Relaxed structures from a DFT study of Ti on In's site next to interstitial O in In2O3 (Ia-3)

They can include metastable forms and reference structures, such as a clean host or a free molecule. Learned potentials proposed many of the starting structures, and made any amorphous part.

A periodic cell (In63O97Ti, charge +2, net moment 1 μB), relaxed in HSE06:
161
Lattice="-10.1395 0 10.1395 -10.1395 0 -10.1395 0 -10.1395 -10.1395" pbc="T T T"
In -10.479 -10.136 -17.747
O -8.935 -9.023 -16.779
O -11.701 -8.935 -16.328
In -10.138 -7.6 -15.564
In -7.611 -9.809 -15.226
O -13.624 -8.943 -14.071
O -9.029 -8.574 -14.005
O -11.26 -6.645 -14.006
O -6.263 -9.042 -13.653
In -9.812 -10.114 -12.669
In -12.659 -7.604 -12.663
In -7.564 -7.611 -12.721
In -10.506 -5.048 -12.709
O -8.988 -6.242 -11.728
O -11.249 -8.93 -11.523
O -14.073 -8.582 -11.337
O -3.961 -8.572 -11.348
O -6.206 -6.63 -11.341
O -11.259 -3.53 -11.331
O -8.633 -8.796 -11.23
O -11.539 -6.316 -11.22
Ti -9.974 -7.472 -10.649
In -12.749 -9.866 -10.193
In -2.535 -9.796 -10.14
In -7.559 -5.392 -10.136
In -12.654 -4.747 -10.127
In -15.205 -7.589 -9.811
In -5.067 -7.607 -9.808
In -10.142 -2.534 -9.801
O -11.283 -7.931 -9.096
O -9.084 -6.678 -9.148
O -16.73 -8.947 -9.03
O -6.66 -8.942 -9.038
O -10.318 -8.793 -9.028
O -13.629 -6.279 -9.012
O -3.521 -6.255 -9.025
O -8.587 -3.919 -9.017
O -11.702 -1.196 -9.026
O -1.121 -8.573 -8.946
O -14.083 -3.503 -8.948
O -13.936 -9.032 -8.585
O -3.889 -9.018 -8.586
O -16.394 -6.181 -8.584
O -6.293 -6.201 -8.574
O -11.337 -3.954 -8.572
O -8.943 -1.129 -8.575
In -17.733 -7.599 -7.607
In -7.596 -7.63 -7.61
In -2.537 -7.603 -7.61
In -9.831 -5.061 -7.605
In -4.738 -5.079 -7.6
In -14.876 -5.034 -7.625
In -12.672 -2.521 -7.602
In -7.614 -2.544 -7.604
In -12.834 -7.596 -7.447
O -8.93 -9.046 -6.604
O -11.367 -6.216 -6.635
O -1.198 -6.171 -6.639
O -16.399 -3.955 -6.633
O -6.28 -3.967 -6.643
O -14.007 -1.106 -6.635
O -11.694 -8.996 -6.277
O -16.306 -8.582 -6.273
O -6.178 -8.575 -6.27
O -3.957 -6.639 -6.263
O -8.599 -6.274 -6.276
O -9.039 -3.517 -6.259
O -11.248 -1.556 -6.252
O -14.167 -6.578 -6.221
O -18.711 -6.263 -6.184
O -13.636 -3.866 -6.186
O -3.525 -3.879 -6.185
O -6.642 -1.206 -6.189
In -10.144 -7.609 -5.415
In -15.205 -2.529 -5.413
In -5.085 -2.544 -5.411
In -2.547 -5.418 -5.077
In -17.742 -4.724 -5.079
In -7.617 -4.731 -5.08
In -12.67 -0.332 -5.075
In -7.579 -9.802 -5.049
In -12.681 -5.381 -5.043
In -15.223 -7.611 -4.706
In -5.064 -7.601 -4.724
In -10.134 -2.519 -4.718
O -13.631 -8.936 -3.977
O -16.773 -6.259 -3.957
O -6.65 -6.266 -3.977
O -9.029 -8.572 -3.878
O -11.255 -6.627 -3.887
O -11.693 -3.858 -3.947
O -1.585 -3.883 -3.95
O -16.328 -3.502 -3.879
O -6.193 -3.506 -3.876
O -14.09 -1.565 -3.881
O -3.969 -1.571 -3.868
O -8.583 -1.183 -3.94
O -6.259 -9.014 -3.505
O -14.012 -6.186 -3.494
O -3.868 -6.192 -3.484
O -19.075 -3.978 -3.484
O -8.943 -3.943 -3.498
O -11.349 -1.071 -3.47
In -14.88 -0.011 -2.564
In -9.802 -10.137 -2.528
In -12.667 -7.599 -2.531
In -7.612 -7.599 -2.536
In -15.545 -5.059 -2.548
In -10.474 -5.063 -2.526
In -5.419 -5.065 -2.541
In -17.742 -2.524 -2.541
In -12.678 -2.545 -2.548
In -7.602 -2.521 -2.534
In -2.548 -2.541 -2.522
In -4.723 -0.005 -2.53
O -11.337 -9.018 -1.564
O -8.943 -6.185 -1.565
O -14.017 -3.955 -1.567
O -3.862 -3.985 -1.55
O -16.403 -1.114 -1.57
O -6.282 -1.089 -1.558
O -6.179 -6.633 -1.208
O -11.25 -3.478 -1.19
O -19.165 -1.573 -1.196
O -9.027 -1.485 -1.175
O -8.57 -8.946 -1.112
O -11.7 -6.25 -1.115
O -16.784 -3.875 -1.128
O -6.637 -3.861 -1.117
O -13.662 -1.225 -1.135
O -3.511 -1.2 -1.112
In -10.138 -7.603 -0.337
In -15.228 -2.548 -0.348
In -5.07 -2.537 -0.34
In -7.607 -5.412 -0.006
In -12.675 -4.721 -0.001
In -17.744 -0.341 0
In -7.61 -0.327 0.007
In -10.134 -2.523 0.341
O -8.579 -3.881 1.108
O -9.019 -6.637 1.199
O -14.106 -3.502 1.188
O -16.33 -1.573 1.191
O -6.18 -1.558 1.192
O -11.683 -1.072 1.167
O -11.34 -3.904 1.564
O -8.922 -1.164 1.59
In -9.8 -5.06 2.533
In -7.574 -2.562 2.529
In -12.715 -2.54 2.527
In -15.555 -0.012 2.529
In -5.407 -0.005 2.536
In -10.384 -0.22 2.75
O -14.022 -1.112 3.502
O -9.023 -3.496 3.884
O -11.307 -1.661 3.941
O -6.629 -1.197 3.957
In -12.7 -0.364 5.089
In -10.133 -2.568 5.458
O -8.582 -1.197 6.185
O -11.34 -1.122 6.646

A periodic cell (In63O97Ti, charge +1), relaxed in HSE06:
161
Lattice="-10.1395 0 10.1395 -10.1395 0 -10.1395 0 -10.1395 -10.1395" pbc="T T T"
In -10.483 -10.137 -17.748
O -8.941 -9.025 -16.781
O -11.704 -8.938 -16.329
In -10.138 -7.603 -15.564
In -7.606 -9.803 -15.221
O -13.629 -8.941 -14.083
O -9.018 -8.575 -14.018
O -11.254 -6.635 -14.017
O -6.261 -9.032 -13.645
In -14.863 -10.138 -12.684
In -9.804 -10.12 -12.682
In -12.65 -7.6 -12.671
In -7.585 -7.605 -12.7
In -10.483 -5.072 -12.682
O -8.995 -6.268 -11.683
O -11.253 -8.941 -11.648
O -14.071 -8.565 -11.337
O -3.962 -8.574 -11.344
O -6.197 -6.628 -11.339
O -11.255 -3.527 -11.331
O -8.625 -8.82 -11.225
O -11.555 -6.319 -11.21
Ti -10.037 -7.559 -10.552
In -12.689 -9.799 -10.172
In -2.54 -9.796 -10.14
In -7.592 -5.404 -10.146
In -12.649 -4.754 -10.133
In -15.208 -7.598 -9.803
In -5.078 -7.607 -9.803
In -10.142 -2.535 -9.798
O -11.435 -8.077 -9.213
O -10.27 -8.9 -9.142
O -9.106 -6.644 -9.093
O -16.753 -8.946 -9.027
O -6.662 -8.947 -9.036
O -13.647 -6.264 -9.022
O -3.525 -6.258 -9.027
O -8.581 -3.897 -9.021
O -11.705 -1.194 -9.028
O -1.126 -8.572 -8.946
O -14.085 -3.503 -8.948
O -13.979 -9.023 -8.569
O -3.891 -9.019 -8.583
O -16.401 -6.183 -8.579
O -6.303 -6.202 -8.576
O -11.338 -3.953 -8.572
O -8.946 -1.123 -8.574
In -17.739 -7.603 -7.607
In -7.636 -7.636 -7.628
In -2.541 -7.603 -7.609
In -9.822 -5.075 -7.619
In -4.744 -5.079 -7.604
In -14.872 -5.046 -7.619
In -12.675 -2.526 -7.605
In -7.612 -2.542 -7.604
In -12.768 -7.58 -7.512
O -8.921 -9.053 -6.582
O -11.353 -6.197 -6.622
O -1.198 -6.177 -6.643
O -16.397 -3.961 -6.629
O -6.275 -3.964 -6.64
O -14.008 -1.108 -6.635
O -11.688 -8.979 -6.279
O -16.316 -8.578 -6.267
O -6.182 -8.572 -6.274
O -3.957 -6.635 -6.265
O -8.593 -6.276 -6.252
O -9.034 -3.518 -6.263
O -11.25 -1.561 -6.26
O -14.136 -6.598 -6.237
O -18.711 -6.266 -6.185
O -13.638 -3.867 -6.183
O -3.518 -3.877 -6.186
O -6.639 -1.202 -6.188
In -10.14 -7.612 -5.414
In -15.202 -2.53 -5.409
In -5.079 -2.541 -5.41
In -2.54 -5.412 -5.076
In -17.742 -4.728 -5.072
In -7.615 -4.734 -5.081
In -12.672 -0.337 -5.074
In -7.579 -9.803 -5.048
In -12.678 -5.391 -5.049
In -15.218 -7.608 -4.714
In -5.066 -7.604 -4.729
In -10.136 -2.528 -4.725
O -13.629 -8.94 -3.975
O -16.776 -6.261 -3.952
O -6.645 -6.266 -3.97
O -9.029 -8.572 -3.866
O -11.255 -6.636 -3.88
O -11.699 -3.866 -3.944
O -1.569 -3.884 -3.945
O -16.324 -3.504 -3.876
O -6.19 -3.507 -3.876
O -14.09 -1.563 -3.874
O -3.96 -1.57 -3.87
O -8.577 -1.189 -3.948
O -6.256 -9.017 -3.499
O -14.014 -6.186 -3.495
O -3.866 -6.189 -3.491
O -19.072 -3.98 -3.478
O -8.944 -3.949 -3.5
O -11.34 -1.093 -3.491
In -12.671 -7.602 -2.532
In -7.61 -7.602 -2.534
In -15.546 -5.06 -2.538
In -10.479 -5.066 -2.528
In -5.415 -5.068 -2.539
In -17.737 -2.528 -2.534
In -12.672 -2.532 -2.537
In -7.603 -2.526 -2.533
In -2.54 -2.543 -2.527
In -4.724 -0.006 -2.534
O -11.338 -9.021 -1.563
O -8.946 -6.186 -1.565
O -3.861 -3.981 -1.554
O -14.014 -3.945 -1.565
O -16.396 -1.112 -1.565
O -6.281 -1.094 -1.558
O -6.183 -6.635 -1.203
O -11.25 -3.487 -1.188
O -19.163 -1.571 -1.193
O -9.031 -1.507 -1.185
O -8.573 -8.947 -1.109
O -11.706 -6.254 -1.113
O -16.78 -3.875 -1.119
O -6.635 -3.866 -1.117
O -13.638 -1.192 -1.12
O -3.509 -1.2 -1.116
In -10.141 -7.605 -0.339
In -15.213 -2.533 -0.345
In -5.069 -2.536 -0.34
In -7.607 -5.416 -0.004
In -12.677 -4.721 0.002
In -17.744 -0.343 0.003
In -7.627 -0.327 0.006
In -10.142 -2.523 0.346
O -8.579 -3.889 1.11
O -9.025 -6.642 1.198
O -14.106 -3.505 1.192
O -16.327 -1.569 1.194
O -6.178 -1.559 1.193
O -11.71 -1.115 1.159
O -11.34 -3.922 1.566
O -8.914 -1.185 1.589
In -9.798 -5.064 2.533
In -7.573 -2.566 2.532
In -12.704 -2.532 2.528
In -15.551 -0.004 2.531
In -5.414 -0.003 2.538
In -10.391 -0.154 2.67
O -14.02 -1.113 3.509
O -9.019 -3.506 3.888
O -11.278 -1.627 3.919
O -6.626 -1.202 3.961
In -12.683 -0.355 5.074
In -10.132 -2.562 5.447
O -8.575 -1.201 6.191
O -11.336 -1.119 6.642
In -9.799 0.001 7.611

A periodic cell (In63O97Ti, charge -1), relaxed in HSE06:
161
Lattice="-10.1395 0 10.1395 -10.1395 0 -10.1395 0 -10.1395 -10.1395" pbc="T T T"
O -8.903 -9.053 -16.669
O -11.666 -8.955 -16.446
In -10.133 -7.614 -15.55
In -7.569 -9.82 -15.176
O -13.607 -8.938 -14.124
O -9.029 -8.579 -13.986
O -11.249 -6.639 -14.014
O -6.248 -9.024 -13.631
In -4.704 -10.128 -12.661
In -12.672 -7.607 -12.678
In -7.606 -7.609 -12.675
In -10.481 -5.068 -12.669
O -11.335 -9.026 -11.708
O -8.952 -6.197 -11.712
O -14.098 -8.564 -11.351
O -8.571 -8.953 -11.251
O -3.943 -8.563 -11.34
O -6.184 -6.643 -11.343
O -11.71 -6.259 -11.254
O -11.247 -3.503 -11.318
In -10.145 -7.617 -10.489
In -12.683 -9.794 -10.144
In -2.519 -9.727 -10.139
In -7.606 -5.442 -10.15
In -12.676 -4.721 -10.134
In -15.22 -7.603 -9.809
In -5.071 -7.598 -9.796
In -10.124 -2.558 -9.769
O -1.411 -8.079 -9.251
O -19.526 -9.211 -9.227
O -6.636 -8.954 -9.041
O -16.724 -8.942 -9.02
O -11.266 -8.576 -8.955
O -9.041 -6.677 -8.95
O -13.663 -6.257 -9.034
O -3.587 -6.202 -9.021
O -8.565 -3.965 -9.014
O -11.687 -1.096 -8.997
O -14.09 -3.493 -8.943
O -14.006 -9.027 -8.58
O -3.896 -9.01 -8.559
O -16.444 -6.192 -8.582
O -6.289 -6.192 -8.569
O -11.341 -3.938 -8.566
O -8.945 -1.388 -8.428
In -17.787 -7.664 -7.639
In -12.685 -7.606 -7.616
In -7.611 -7.619 -7.619
In -2.572 -7.545 -7.611
In -14.883 -5.076 -7.612
In -9.793 -5.089 -7.607
In -4.741 -5.053 -7.614
In -7.551 -2.625 -7.574
In -12.669 -2.509 -7.607
In -10.362 -0.051 -7.596
O -8.945 -9.045 -6.672
O -11.344 -6.186 -6.662
O -1.202 -6.169 -6.607
O -16.407 -3.959 -6.638
O -6.251 -3.991 -6.593
O -14.015 -1.113 -6.639
O -16.309 -8.584 -6.261
O -6.182 -8.575 -6.282
O -14.095 -6.634 -6.275
O -3.964 -6.614 -6.254
O -11.711 -8.949 -6.202
O -18.721 -6.277 -6.217
O -8.57 -6.287 -6.191
O -13.645 -3.875 -6.193
O -3.503 -3.866 -6.176
O -9.024 -3.561 -6.215
O -11.25 -1.585 -6.244
O -6.603 -1.222 -6.152
In -10.148 -7.611 -5.443
In -15.206 -2.537 -5.412
In -5.053 -2.535 -5.384
In -7.6 -9.798 -5.09
In -12.672 -5.411 -5.068
In -2.535 -5.399 -5.058
In -17.752 -4.734 -5.075
In -12.651 -0.334 -5.099
In -7.623 -4.749 -5.044
In -15.197 -7.604 -4.726
In -5.06 -7.613 -4.737
In -10.143 -2.566 -4.703
O -9.011 -8.573 -3.952
O -16.787 -6.267 -3.96
O -6.623 -6.262 -3.962
O -13.613 -8.935 -3.932
O -11.252 -6.642 -3.91
O -11.704 -3.882 -3.941
O -1.564 -3.865 -3.938
O -16.336 -3.499 -3.882
O -6.183 -3.511 -3.859
O -14.089 -1.553 -3.887
O -3.938 -1.561 -3.856
O -8.568 -1.22 -3.942
O -6.238 -9.021 -3.544
O -14.027 -6.18 -3.518
O -3.871 -6.181 -3.501
O -19.085 -3.951 -3.496
O -11.329 -1.107 -3.509
O -8.942 -3.999 -3.444
In -9.764 -10.114 -2.554
In -7.613 -7.575 -2.585
In -12.63 -7.578 -2.503
In -15.554 -5.059 -2.541
In -10.488 -5.116 -2.481
In -5.402 -5.065 -2.524
In -17.743 -2.517 -2.51
In -12.677 -2.528 -2.537
In -7.603 -2.547 -2.519
In -2.513 -2.513 -2.512
In -14.88 -0.002 -2.54
In -9.794 -0.009 -2.531
O -14.045 -3.914 -1.573
O -3.867 -3.938 -1.563
O -16.42 -1.099 -1.551
O -6.247 -1.116 -1.566
O -11.203 -8.954 -1.507
O -9.015 -6.314 -1.47
O -8.486 -8.925 -1.284
O -6.179 -6.617 -1.211
O -11.783 -6.178 -1.188
O -11.261 -3.46 -1.188
O -19.175 -1.554 -1.16
O -9.014 -1.566 -1.187
O -16.789 -3.882 -1.118
O -6.638 -3.877 -1.1
O -13.647 -1.176 -1.124
O -3.476 -1.172 -1.095
In -15.238 -2.502 -0.344
In -5.061 -2.526 -0.342
Ti -9.984 -7.893 -0.107
In -7.639 -5.434 -0.022
In -12.695 -4.72 -0.017
In -7.604 -0.351 0
In -17.865 -0.292 0.087
In -10.148 -2.538 0.346
O -8.585 -3.89 1.115
O -11.709 -1.189 1.119
O -9.096 -6.637 1.157
O -14.11 -3.464 1.196
O -16.347 -1.553 1.209
O -6.188 -1.574 1.194
O -11.352 -3.953 1.571
O -8.948 -1.132 1.564
In -9.817 -5.076 2.524
In -12.679 -2.529 2.536
In -7.609 -2.548 2.53
In -15.544 -0.009 2.54
In -10.49 -0.005 2.524
In -5.414 -0.002 2.527
O -14 -1.108 3.519
O -9.028 -3.513 3.878
O -11.249 -1.568 3.884
O -6.635 -1.202 3.944
In -12.664 -0.334 5.078
In -10.131 -2.531 5.42
O -8.564 -1.199 6.184
O -11.322 -1.095 6.648

A periodic cell (In63O97Ti, charge +2, net moment 1 μB), relaxed in DD-r2SCAN (23.2% exact exchange):
161
Lattice="-10.079 0 10.079 -10.079 0 -10.079 0 -10.079 -10.079" pbc="T T T"
In -10.415 -10.075 -17.641
O -8.879 -8.971 -16.678
O -11.63 -8.879 -16.227
In -10.076 -7.554 -15.47
In -7.564 -9.75 -15.134
O -13.54 -8.888 -13.988
O -8.976 -8.52 -13.918
O -11.187 -6.606 -13.917
O -6.226 -8.991 -13.571
In -9.751 -10.055 -12.595
In -12.582 -7.558 -12.586
In -7.516 -7.566 -12.643
In -10.44 -5.018 -12.631
O -8.929 -6.201 -11.652
O -11.18 -8.88 -11.455
O -13.987 -8.531 -11.269
O -3.94 -8.521 -11.283
O -6.165 -6.59 -11.274
O -11.187 -3.51 -11.265
O -8.577 -8.745 -11.159
O -11.471 -6.28 -11.147
Ti -9.918 -7.431 -10.581
In -12.668 -9.805 -10.126
In -2.519 -9.738 -10.079
In -7.515 -5.358 -10.076
In -12.579 -4.721 -10.066
In -15.113 -7.545 -9.752
In -5.036 -7.562 -9.749
In -10.081 -2.519 -9.743
O -9.035 -6.64 -9.081
O -16.632 -8.892 -8.978
O -6.619 -8.885 -8.986
O -10.256 -8.754 -8.967
O -11.226 -7.902 -9.036
O -13.544 -6.248 -8.959
O -3.499 -6.22 -8.974
O -8.536 -3.893 -8.967
O -11.631 -1.19 -8.975
O -1.11 -8.521 -8.89
O -14.001 -3.483 -8.893
O -13.855 -8.984 -8.531
O -3.861 -8.966 -8.534
O -6.257 -6.161 -8.523
O -16.296 -6.142 -8.532
O -11.272 -3.934 -8.52
O -8.888 -1.119 -8.523
In -17.626 -7.554 -7.561
In -7.551 -7.583 -7.564
In -2.521 -7.557 -7.564
In -14.785 -5.005 -7.578
In -9.773 -5.035 -7.561
In -4.71 -5.049 -7.554
In -12.595 -2.506 -7.557
In -7.57 -2.53 -7.558
In -12.756 -7.556 -7.401
O -8.872 -8.994 -6.565
O -11.301 -6.18 -6.597
O -1.192 -6.131 -6.598
O -16.301 -3.935 -6.593
O -6.245 -3.947 -6.603
O -13.92 -1.097 -6.596
O -11.621 -8.946 -6.238
O -16.204 -8.53 -6.237
O -6.137 -8.523 -6.233
O -3.935 -6.6 -6.227
O -14.084 -6.538 -6.184
O -8.547 -6.238 -6.232
O -8.989 -3.497 -6.225
O -11.177 -1.547 -6.217
O -18.597 -6.227 -6.144
O -3.504 -3.854 -6.144
O -13.552 -3.84 -6.146
O -6.603 -1.201 -6.149
In -10.082 -7.565 -5.381
In -15.112 -2.514 -5.381
In -5.055 -2.529 -5.377
In -7.531 -9.744 -5.018
In -2.531 -5.385 -5.046
In -12.604 -5.349 -5.013
In -17.633 -4.696 -5.049
In -7.572 -4.705 -5.049
In -12.594 -0.329 -5.045
In -15.131 -7.565 -4.677
In -5.033 -7.557 -4.695
In -10.073 -2.504 -4.691
O -13.547 -8.881 -3.957
O -6.609 -6.231 -3.955
O -8.976 -8.522 -3.852
O -11.184 -6.589 -3.862
O -16.673 -6.223 -3.935
O -1.574 -3.859 -3.927
O -11.623 -3.834 -3.927
O -16.226 -3.479 -3.854
O -14.007 -1.555 -3.855
O -8.531 -1.178 -3.92
O -6.154 -3.485 -3.85
O -3.947 -1.564 -3.842
O -6.221 -8.963 -3.481
O -3.841 -6.153 -3.462
O -13.925 -6.147 -3.472
O -18.956 -3.959 -3.462
O -8.887 -3.923 -3.477
O -11.283 -1.062 -3.448
In -9.743 -10.077 -2.512
In -12.59 -7.554 -2.516
In -7.565 -7.555 -2.52
In -15.45 -5.028 -2.532
In -10.41 -5.033 -2.511
In -5.385 -5.035 -2.526
In -17.633 -2.508 -2.526
In -12.601 -2.53 -2.532
In -7.557 -2.507 -2.518
In -2.532 -2.526 -2.506
In -14.788 -0.011 -2.545
In -4.694 -0.005 -2.515
O -11.27 -8.967 -1.555
O -8.886 -6.145 -1.556
O -13.93 -3.934 -1.556
O -16.305 -1.104 -1.559
O -3.835 -3.965 -1.541
O -6.246 -1.08 -1.549
O -6.137 -6.595 -1.202
O -11.179 -3.458 -1.185
O -19.052 -1.564 -1.191
O -8.976 -1.479 -1.171
O -8.518 -8.891 -1.102
O -11.629 -6.216 -1.105
O -16.683 -3.849 -1.119
O -6.597 -3.837 -1.107
O -13.576 -1.219 -1.122
O -3.489 -1.195 -1.102
In -10.076 -7.557 -0.334
In -15.136 -2.533 -0.345
In -5.038 -2.522 -0.338
In -7.559 -5.38 -0.006
In -12.598 -4.695 0
In -17.638 -0.339 0.001
In -7.564 -0.324 0.007
In -10.073 -2.508 0.339
O -8.526 -3.855 1.099
O -8.967 -6.597 1.195
O -14.024 -3.482 1.184
O -16.23 -1.565 1.187
O -6.137 -1.549 1.186
O -11.61 -1.07 1.162
O -11.273 -3.885 1.556
O -8.863 -1.153 1.58
In -9.741 -5.029 2.518
In -12.639 -2.525 2.513
In -7.525 -2.548 2.513
In -15.462 -0.013 2.514
In -5.373 -0.004 2.52
In -10.316 -0.225 2.74
O -13.937 -1.103 3.482
O -8.969 -3.473 3.858
O -11.24 -1.659 3.919
O -6.589 -1.192 3.935
In -12.622 -0.363 5.06
In -10.071 -2.555 5.427
O -8.53 -1.192 6.144
O -11.273 -1.113 6.608

A periodic cell (In63O97Ti, charge +1), relaxed in DD-r2SCAN (23.2% exact exchange):
161
Lattice="-10.079 0 10.079 -10.079 0 -10.079 0 -10.079 -10.079" pbc="T T T"
In -10.42 -10.076 -17.642
O -8.885 -8.973 -16.682
O -11.634 -8.882 -16.228
In -10.077 -7.556 -15.47
In -7.56 -9.745 -15.131
O -13.546 -8.885 -14.001
O -8.966 -8.522 -13.934
O -11.182 -6.595 -13.93
O -6.225 -8.981 -13.565
In -14.772 -10.076 -12.605
In -9.743 -10.059 -12.607
In -12.575 -7.553 -12.595
In -7.537 -7.559 -12.626
In -10.419 -5.04 -12.607
O -11.185 -8.888 -11.579
O -8.937 -6.226 -11.613
O -13.985 -8.513 -11.269
O -3.942 -8.522 -11.279
O -6.157 -6.588 -11.273
O -11.184 -3.505 -11.266
O -8.567 -8.769 -11.16
O -11.487 -6.281 -11.141
Ti -9.978 -7.514 -10.49
In -12.607 -9.74 -10.107
In -2.525 -9.738 -10.08
In -7.546 -5.37 -10.086
In -12.574 -4.726 -10.073
In -15.115 -7.554 -9.745
In -5.048 -7.562 -9.745
In -10.081 -2.52 -9.74
O -10.206 -8.861 -9.089
O -11.366 -8.03 -9.149
O -16.653 -8.891 -8.977
O -6.622 -8.89 -8.985
O -9.054 -6.606 -9.033
O -13.563 -6.23 -8.97
O -3.503 -6.224 -8.976
O -8.53 -3.872 -8.971
O -11.635 -1.188 -8.978
O -1.116 -8.521 -8.891
O -14.003 -3.481 -8.893
O -13.894 -8.974 -8.517
O -3.865 -8.968 -8.532
O -6.268 -6.162 -8.524
O -16.304 -6.143 -8.528
O -11.273 -3.932 -8.521
O -8.89 -1.114 -8.522
In -17.632 -7.557 -7.562
In -7.592 -7.591 -7.584
In -2.526 -7.557 -7.564
In -14.782 -5.016 -7.574
In -9.765 -5.045 -7.573
In -4.717 -5.05 -7.559
In -12.599 -2.51 -7.56
In -7.567 -2.527 -7.559
In -12.692 -7.537 -7.467
O -11.288 -6.158 -6.583
O -1.192 -6.137 -6.603
O -16.299 -3.94 -6.59
O -6.241 -3.943 -6.6
O -13.923 -1.098 -6.596
O -8.865 -9.001 -6.542
O -11.618 -8.926 -6.239
O -16.214 -8.526 -6.232
O -6.143 -8.52 -6.238
O -14.055 -6.558 -6.201
O -3.935 -6.596 -6.229
O -8.541 -6.24 -6.211
O -8.985 -3.497 -6.228
O -11.18 -1.551 -6.225
O -18.598 -6.23 -6.145
O -3.498 -3.853 -6.146
O -13.555 -3.841 -6.144
O -6.6 -1.197 -6.149
In -10.079 -7.567 -5.38
In -15.11 -2.515 -5.376
In -5.049 -2.526 -5.377
In -7.571 -4.707 -5.05
In -7.532 -9.745 -5.017
In -12.602 -5.358 -5.019
In -2.524 -5.379 -5.046
In -17.634 -4.7 -5.042
In -12.596 -0.333 -5.043
In -15.126 -7.562 -4.686
In -5.036 -7.558 -4.701
In -10.076 -2.512 -4.697
O -13.546 -8.884 -3.955
O -11.184 -6.596 -3.855
O -16.674 -6.224 -3.931
O -6.605 -6.231 -3.949
O -1.559 -3.859 -3.924
O -11.629 -3.84 -3.923
O -16.222 -3.481 -3.851
O -6.152 -3.485 -3.85
O -8.525 -1.183 -3.927
O -8.977 -8.521 -3.841
O -14.008 -1.552 -3.848
O -3.939 -1.562 -3.844
O -6.219 -8.966 -3.477
O -13.927 -6.146 -3.473
O -3.84 -6.149 -3.47
O -18.953 -3.959 -3.457
O -8.888 -3.928 -3.479
O -11.274 -1.081 -3.469
In -12.595 -7.557 -2.516
In -7.563 -7.557 -2.518
In -15.451 -5.029 -2.523
In -10.415 -5.036 -2.513
In -5.382 -5.037 -2.524
In -17.629 -2.512 -2.519
In -12.595 -2.516 -2.521
In -7.559 -2.511 -2.517
In -2.524 -2.528 -2.512
In -4.697 -0.006 -2.519
O -11.272 -8.97 -1.554
O -8.89 -6.146 -1.556
O -13.927 -3.924 -1.555
O -16.298 -1.101 -1.556
O -3.836 -3.96 -1.545
O -6.246 -1.084 -1.549
O -6.141 -6.597 -1.197
O -11.179 -3.466 -1.183
O -19.05 -1.562 -1.188
O -8.981 -1.5 -1.18
O -8.521 -8.891 -1.1
O -11.635 -6.219 -1.103
O -16.679 -3.849 -1.11
O -6.596 -3.842 -1.107
O -13.553 -1.186 -1.108
O -3.487 -1.194 -1.106
In -10.08 -7.559 -0.336
In -15.121 -2.516 -0.342
In -5.038 -2.52 -0.338
In -7.56 -5.383 -0.004
In -12.601 -4.695 0.003
In -17.638 -0.34 0.003
In -7.583 -0.324 0.006
In -10.081 -2.508 0.344
O -8.527 -3.864 1.1
O -8.973 -6.602 1.193
O -14.025 -3.485 1.188
O -16.227 -1.561 1.19
O -6.137 -1.549 1.187
O -11.64 -1.115 1.153
O -11.274 -3.903 1.558
O -8.857 -1.174 1.579
In -9.74 -5.034 2.518
In -7.526 -2.551 2.515
In -12.628 -2.519 2.514
In -15.457 -0.005 2.516
In -5.381 -0.002 2.522
In -10.327 -0.156 2.657
O -13.935 -1.105 3.489
O -8.967 -3.484 3.862
O -11.211 -1.622 3.897
O -6.587 -1.197 3.94
In -12.607 -0.353 5.044
In -10.07 -2.547 5.415
O -8.523 -1.196 6.151
O -11.27 -1.109 6.604
In -9.74 0.001 7.567
